Relaxed point defects in GaN (P63mc)

Each is one defect in a periodic cell, named by the atoms that it adds and removes. Nearby atoms may have rearranged, and its site needn't be the most stable one. Unless it was free, the lattice is the bulk crystal's, which may come from another functional.

One interstitial Ni atom (Ga36N36Ni), relaxed in r2SCAN with the lattice free:
73
Lattice="-4.7931 -8.3309 -0.0101 -9.5863 0 0 0 -0.0127 -10.4175" pbc="T T T"
Ga -6.397 -3.714 -10.414
Ga -3.187 -3.714 -10.414
N -11.167 -6.485 -8.504
N -8.003 -6.485 -8.504
N -4.792 -6.479 -8.516
N -9.585 -3.729 -8.48
N -6.391 -3.719 -8.46
N -3.192 -3.719 -8.46
N -7.979 -0.964 -8.506
N -1.604 -0.964 -8.506
N -4.792 -0.938 -8.46
Ga -12.752 -7.432 -7.895
Ga -6.418 -7.432 -7.895
Ga -9.585 -1.879 -7.851
Ga -9.585 -7.418 -7.832
Ga -11.181 -4.65 -7.834
Ga -7.988 -4.65 -7.834
Ga -4.792 -4.654 -7.841
Ga -6.392 -1.868 -7.83
Ga -3.192 -1.868 -7.83
Ni -4.792 -8.006 -6.111
N -12.573 -7.518 -5.939
N -6.597 -7.518 -5.939
N -9.585 -7.415 -5.872
N -11.19 -4.653 -5.869
N -7.98 -4.653 -5.869
N -4.792 -4.543 -5.87
N -9.585 -1.939 -5.882
N -6.367 -1.89 -5.869
N -3.216 -1.89 -5.869
Ga -11.157 -6.493 -5.223
Ga -8.012 -6.493 -5.223
Ga -9.585 -3.752 -5.23
Ga -6.41 -3.694 -5.217
Ga -3.173 -3.694 -5.217
Ga -7.924 -1.01 -5.171
Ga -1.659 -1.01 -5.171
Ga -4.792 -0.93 -5.231
Ga -4.792 -6.221 -5.048
N -11.181 -6.482 -3.261
N -7.988 -6.482 -3.261
N -9.585 -3.717 -3.267
N -6.393 -3.7 -3.255
N -3.191 -3.7 -3.255
N -4.792 -0.931 -3.264
N -4.792 -6.423 -3.162
N -7.98 -0.94 -3.231
N -1.603 -0.94 -3.231
Ga -12.77 -7.414 -2.621
Ga -9.585 -7.416 -2.627
Ga -6.4 -7.414 -2.621
Ga -11.183 -4.635 -2.617
Ga -7.987 -4.635 -2.617
Ga -4.792 -4.573 -2.557
Ga -9.585 -1.872 -2.618
Ga -6.379 -1.857 -2.6
Ga -3.204 -1.857 -2.6
N -12.777 -7.414 -0.668
N -9.585 -7.417 -0.672
N -6.392 -7.414 -0.668
N -11.186 -4.631 -0.663
N -7.984 -4.631 -0.663
N -9.585 -1.868 -0.667
N -6.381 -1.86 -0.651
N -3.203 -1.86 -0.651
N -4.792 -4.609 -0.628
Ga -11.176 -6.481 -0.035
Ga -7.993 -6.481 -0.035
Ga -4.792 -6.477 -0.044
Ga -9.585 -3.713 -0.018
Ga -7.987 -0.939 -0.033
Ga -4.792 -0.927 -0.002
Ga -1.596 -0.939 -0.033
